Relaxed crystal structures

Cu2MgSnS4 (I-42m), relaxed in r2SCANh:
{"group": "I-42m", "cell": {"a": 5.524, "c": 10.792}, "sites": [["Cu", "4d", 0, 0.5, 0.25], ["Mg", "2a", 0, 0, 0], ["Sn", "2b", 0, 0, 0.5], ["S", "8i", 0.2476, 0.2476, 0.3656]]}
